Relaxed structures: Im-3m Na(100) on Pnma Cr3C2(101)

6 cells of Na(100) on 3 of Cr3C2(101), with [001] along [010]; the film is strained by +0.5% and +0.0% in the plane and +0.1% along its normal. The learned potential PET-MAD placed the film on the substrate, for up to three pairs of terminations. DFT then relaxed up to 6 Å on each side of the interface, with the rest of the substrate held and the rest of the film rigid, and the same atoms of each slab alone.

The interface (72 C, 108 Cr and 36 Na atoms), relaxed in r2SCAN+rVV10:
216
Lattice="8.3694 0 0 0 12.6128 0 0 0 40.32" pbc="T T F"
Cr 2.091 2.133 7.182
Cr 4.881 2.133 7.182
Cr 7.671 2.133 7.182
C 0.695 0.749 7.337
C 3.485 0.749 7.337
C 6.274 0.749 7.337
C 0.696 3.456 7.766
C 3.486 3.456 7.766
C 6.276 3.456 7.766
C 0.695 8.026 7.782
C 3.484 8.026 7.782
C 6.274 8.026 7.782
Cr 2.092 12.276 8.109
Cr 4.882 12.276 8.109
Cr 7.672 12.276 8.109
Cr 0.696 9.927 8.177
Cr 3.486 9.927 8.177
Cr 6.276 9.927 8.177
Cr 0.696 6.175 8.27
Cr 3.486 6.175 8.27
Cr 6.276 6.175 8.27
Cr 2.091 3.987 8.976
Cr 4.881 3.987 8.976
Cr 7.671 3.987 8.976
Cr 2.091 8.087 9.14
Cr 4.881 8.087 9.14
Cr 7.67 8.087 9.14
Cr 0.696 1.761 9.189
Cr 3.486 1.761 9.189
Cr 6.276 1.761 9.189
C 2.091 10.311 9.452
C 4.881 10.311 9.452
C 7.671 10.311 9.452
C 2.091 5.928 9.617
C 4.881 5.928 9.617
C 7.671 5.928 9.617
C 2.094 0.594 10.144
C 4.883 0.594 10.144
C 7.673 0.594 10.144
Cr 0.697 11.749 10.105
Cr 3.487 11.749 10.105
Cr 6.276 11.749 10.105
C 0.698 3.538 10.566
C 3.487 3.538 10.566
C 6.277 3.538 10.566
Cr 0.694 6.848 10.807
Cr 3.484 6.848 10.807
Cr 6.274 6.848 10.807
Cr 0.695 9.416 10.9
Cr 3.485 9.416 10.9
Cr 6.275 9.416 10.9
Cr 2.092 2.304 11.303
Cr 4.882 2.304 11.303
Cr 7.672 2.304 11.303
Cr 2.093 4.828 11.377
Cr 4.882 4.828 11.377
Cr 7.672 4.828 11.377
C 2.092 8.175 11.56
C 4.881 8.175 11.56
C 7.671 8.175 11.56
C 0.697 11.097 12.026
C 3.487 11.097 12.026
C 6.277 11.097 12.026
Cr 2.092 12.547 12.071
Cr 4.882 12.547 12.071
Cr 7.672 12.547 12.071
C 0.697 5.783 12.499
C 3.487 5.783 12.499
C 6.277 5.783 12.499
C 0.697 1.393 12.564
C 3.487 1.393 12.564
C 6.277 1.393 12.564
Cr 2.092 10.015 13.001
Cr 4.882 10.015 13.001
Cr 7.672 10.015 13.001
Cr 0.697 3.653 13.118
Cr 3.487 3.653 13.118
Cr 6.277 3.653 13.118
Cr 0.697 7.735 13.107
Cr 3.487 7.735 13.107
Cr 6.277 7.735 13.107
Cr 2.092 1.623 13.965
Cr 4.882 1.623 13.965
Cr 7.672 1.623 13.965
Cr 2.092 5.705 13.954
Cr 4.882 5.705 13.954
Cr 7.672 5.705 13.954
Cr 0.697 11.956 14.071
Cr 3.487 11.956 14.071
Cr 6.277 11.956 14.071
C 2.092 7.965 14.508
C 4.882 7.965 14.508
C 7.672 7.965 14.508
C 2.092 3.575 14.572
C 4.882 3.575 14.572
C 7.672 3.575 14.572
Cr 0.697 9.424 15.001
Cr 3.487 9.424 15.001
Cr 6.277 9.424 15.001
C 2.092 10.874 15.046
C 4.882 10.874 15.046
C 7.672 10.874 15.046
C 0.697 1.195 15.479
C 3.487 1.195 15.479
C 6.277 1.195 15.479
Cr 0.697 4.522 15.671
Cr 3.487 4.522 15.671
Cr 6.277 4.522 15.671
Cr 0.697 7.057 15.793
Cr 3.487 7.057 15.793
Cr 6.277 7.057 15.793
Cr 2.092 12.574 16.181
Cr 4.882 12.574 16.181
Cr 7.672 12.574 16.181
Cr 2.092 2.496 16.303
Cr 4.882 2.496 16.303
Cr 7.672 2.496 16.303
C 2.092 5.812 16.529
C 4.882 5.814 16.527
C 7.672 5.812 16.529
C 0.698 8.741 16.909
C 3.485 8.746 16.927
C 6.279 8.746 16.927
Cr 2.099 10.223 16.927
Cr 4.882 10.212 16.927
Cr 7.666 10.223 16.928
C 0.698 3.463 17.384
C 3.493 3.464 17.38
C 6.271 3.464 17.38
C 3.49 11.68 17.494
C 6.275 11.68 17.494
C 0.698 11.659 17.58
Cr 2.094 7.646 17.912
Cr 4.882 7.65 17.916
Cr 7.671 7.646 17.911
Cr 0.697 1.268 18.024
Cr 3.48 1.28 18.016
Cr 6.285 1.28 18.017
Cr 0.698 5.417 18.047
Cr 3.487 5.416 18.041
Cr 6.276 5.416 18.041
Cr 2.099 3.259 18.793
Cr 4.882 3.262 18.809
Cr 7.665 3.259 18.793
Cr 0.698 9.667 18.856
Cr 3.462 9.704 18.898
Cr 6.302 9.704 18.898
Cr 4.882 11.848 18.892
Cr 2.131 11.876 18.92
Cr 7.635 11.876 18.92
C 4.883 1.206 19.449
C 2.093 1.198 19.469
C 7.672 1.196 19.472
C 2.098 5.932 19.47
C 4.882 5.939 19.472
C 7.666 5.931 19.468
C 2.084 8.596 19.731
C 4.882 8.626 19.728
C 7.68 8.596 19.73
Cr 0.696 7.291 20.007
Cr 3.499 7.31 20.008
Cr 6.266 7.309 20.006
Cr 3.514 4.736 20.414
Cr 6.248 4.737 20.416
Cr 0.697 4.749 20.452
C 3.438 11.268 20.55
C 6.329 11.267 20.549
Cr 0.697 2.134 20.601
Cr 3.501 2.12 20.619
Cr 6.264 2.122 20.619
C 2.096 3.521 20.863
C 7.667 3.521 20.859
Cr 4.883 10.082 20.945
Cr 4.885 0.021 21.035
C 4.881 3.504 20.983
Cr 1.966 10.111 20.962
Cr 7.806 10.113 20.957
Cr 2.034 0.001 21.112
Cr 7.726 0.003 21.119
C 0.698 11.331 21.829
Na 2.231 6.775 22.556
Na 7.508 6.827 22.576
Na 2.512 3.591 23.215
Na 7.334 3.63 23.216
Na 4.829 8.252 23.253
Na 3.29 11.256 23.448
Na 6.496 11.191 23.453
Na 4.943 1.564 23.66
Na 0.696 0.784 23.838
Na 0.739 9.502 23.934
Na 4.907 5.332 25.234
Na 0.729 5.597 25.568
Na 6.892 8.053 26.635
Na 2.916 8.045 26.661
Na 2.784 2.953 26.761
Na 7.037 2.96 26.762
Na 2.815 11.825 26.842
Na 7.01 11.83 26.843
Na 0.725 1.29 28.994
Na 4.91 1.29 28.994
Na 0.725 5.495 28.994
Na 4.91 5.495 28.994
Na 0.725 9.699 28.994
Na 4.91 9.699 28.994
Na 2.808 3.382 31.072
Na 6.993 3.382 31.072
Na 2.808 7.587 31.072
Na 6.993 7.587 31.072
Na 2.808 11.791 31.072
Na 6.993 11.791 31.072
Na 0.717 1.284 33.178
Na 4.902 1.284 33.178
Na 0.717 5.488 33.178
Na 4.902 5.488 33.178
Na 0.717 9.693 33.178
Na 4.902 9.693 33.178

The slab of Pnma Cr3C2(101) alone (72 C and 108 Cr atoms), relaxed in r2SCAN+rVV10:
180
Lattice="8.3694 0 0 0 12.6128 0 0 0 28" pbc="T T F"
Cr 2.091 2.133 6.749
Cr 4.881 2.133 6.749
Cr 7.671 2.133 6.749
C 0.695 0.749 6.904
C 3.485 0.749 6.904
C 6.274 0.749 6.904
C 0.696 3.456 7.333
C 3.486 3.456 7.333
C 6.276 3.456 7.333
C 0.695 8.026 7.349
C 3.484 8.026 7.349
C 6.274 8.026 7.349
Cr 0.696 9.927 7.744
Cr 3.486 9.927 7.744
Cr 6.276 9.927 7.744
Cr 2.092 12.276 7.676
Cr 4.882 12.276 7.676
Cr 7.672 12.276 7.676
Cr 0.696 6.175 7.837
Cr 3.486 6.175 7.837
Cr 6.276 6.175 7.837
Cr 2.091 3.987 8.543
Cr 4.881 3.987 8.543
Cr 7.671 3.987 8.543
Cr 2.091 8.087 8.707
Cr 4.881 8.087 8.707
Cr 7.67 8.087 8.707
Cr 0.696 1.761 8.756
Cr 3.486 1.761 8.756
Cr 6.276 1.761 8.756
C 2.091 10.311 9.019
C 4.881 10.311 9.019
C 7.671 10.311 9.019
C 2.091 5.928 9.184
C 4.881 5.928 9.184
C 7.671 5.928 9.184
C 2.094 0.594 9.711
C 4.883 0.594 9.711
C 7.673 0.594 9.711
Cr 0.697 11.749 9.672
Cr 3.487 11.749 9.672
Cr 6.276 11.749 9.672
C 0.698 3.538 10.133
C 3.487 3.538 10.133
C 6.277 3.538 10.133
Cr 0.694 6.848 10.374
Cr 3.484 6.848 10.374
Cr 6.274 6.848 10.374
Cr 0.695 9.416 10.467
Cr 3.485 9.416 10.467
Cr 6.275 9.416 10.467
Cr 2.092 2.304 10.87
Cr 4.882 2.304 10.87
Cr 7.672 2.304 10.87
Cr 2.093 4.828 10.944
Cr 4.882 4.828 10.944
Cr 7.672 4.828 10.944
C 2.092 8.175 11.127
C 4.881 8.175 11.127
C 7.671 8.175 11.127
C 0.697 11.097 11.593
C 3.487 11.097 11.593
C 6.277 11.097 11.593
Cr 2.092 12.547 11.638
Cr 4.882 12.547 11.638
Cr 7.672 12.547 11.638
C 0.697 1.393 12.131
C 3.487 1.393 12.131
C 6.277 1.393 12.131
C 0.697 5.783 12.066
C 3.487 5.783 12.066
C 6.277 5.783 12.066
Cr 2.092 10.015 12.568
Cr 4.882 10.015 12.568
Cr 7.672 10.015 12.568
Cr 0.697 3.653 12.685
Cr 3.487 3.653 12.685
Cr 6.277 3.653 12.685
Cr 0.697 7.735 12.674
Cr 3.487 7.735 12.674
Cr 6.277 7.735 12.674
Cr 2.092 1.623 13.532
Cr 4.882 1.623 13.532
Cr 7.672 1.623 13.532
Cr 2.092 5.705 13.521
Cr 4.882 5.705 13.521
Cr 7.672 5.705 13.521
Cr 0.697 11.956 13.638
Cr 3.487 11.956 13.638
Cr 6.277 11.956 13.638
C 2.092 3.575 14.139
C 4.882 3.575 14.139
C 7.672 3.575 14.139
C 2.092 7.965 14.075
C 4.882 7.965 14.075
C 7.672 7.965 14.075
Cr 0.697 9.424 14.568
Cr 3.487 9.424 14.568
Cr 6.277 9.424 14.568
C 2.092 10.874 14.613
C 4.882 10.874 14.613
C 7.672 10.874 14.613
C 0.697 1.195 15.046
C 3.487 1.195 15.046
C 6.277 1.195 15.046
Cr 0.697 4.522 15.238
Cr 3.487 4.522 15.238
Cr 6.277 4.522 15.238
Cr 0.697 7.057 15.36
Cr 3.487 7.057 15.36
Cr 6.277 7.057 15.36
Cr 2.092 12.574 15.748
Cr 4.882 12.574 15.748
Cr 7.672 12.574 15.748
Cr 2.092 2.496 15.87
Cr 4.882 2.496 15.87
Cr 7.672 2.496 15.87
C 2.093 5.811 16.101
C 4.882 5.812 16.101
C 7.671 5.811 16.101
C 0.698 8.749 16.475
C 3.487 8.742 16.494
C 6.277 8.743 16.494
Cr 2.107 10.219 16.491
Cr 4.882 10.211 16.49
Cr 7.657 10.219 16.491
C 0.697 3.463 16.943
C 3.489 3.466 16.942
C 6.276 3.466 16.942
C 3.488 11.685 17.072
C 6.276 11.684 17.075
C 0.697 11.661 17.168
Cr 2.086 7.647 17.485
Cr 4.882 7.643 17.49
Cr 7.678 7.648 17.485
Cr 0.697 1.27 17.575
Cr 3.488 1.28 17.576
Cr 6.277 1.279 17.576
Cr 0.698 5.414 17.61
Cr 3.489 5.418 17.617
Cr 6.275 5.418 17.617
Cr 2.095 3.259 18.36
Cr 4.882 3.258 18.358
Cr 7.669 3.259 18.36
Cr 0.697 9.692 18.424
Cr 3.469 9.677 18.437
Cr 6.295 9.677 18.436
Cr 4.881 11.84 18.456
Cr 2.137 11.87 18.5
Cr 7.628 11.869 18.502
C 2.095 1.188 19.034
C 4.882 1.18 19.022
C 7.669 1.187 19.034
C 2.092 5.929 19.061
C 7.672 5.929 19.06
C 4.882 5.961 19.067
C 2.072 8.609 19.32
C 4.883 8.597 19.296
C 7.691 8.61 19.32
Cr 0.697 7.274 19.542
Cr 3.463 7.305 19.589
Cr 6.302 7.304 19.589
Cr 0.698 4.71 19.973
Cr 3.487 4.726 19.965
Cr 6.278 4.725 19.965
Cr 0.698 2.137 20.164
Cr 3.491 2.15 20.181
Cr 6.273 2.15 20.181
C 3.464 11.314 20.248
C 6.301 11.314 20.26
C 4.882 3.509 20.442
C 2.096 3.501 20.457
C 7.668 3.501 20.457
Cr 4.881 10.048 20.473
Cr 2.018 10.133 20.493
Cr 7.748 10.132 20.494
Cr 4.882 0.061 20.583
Cr 2.049 0.026 20.673
Cr 7.716 0.026 20.674
C 0.698 11.344 21.195
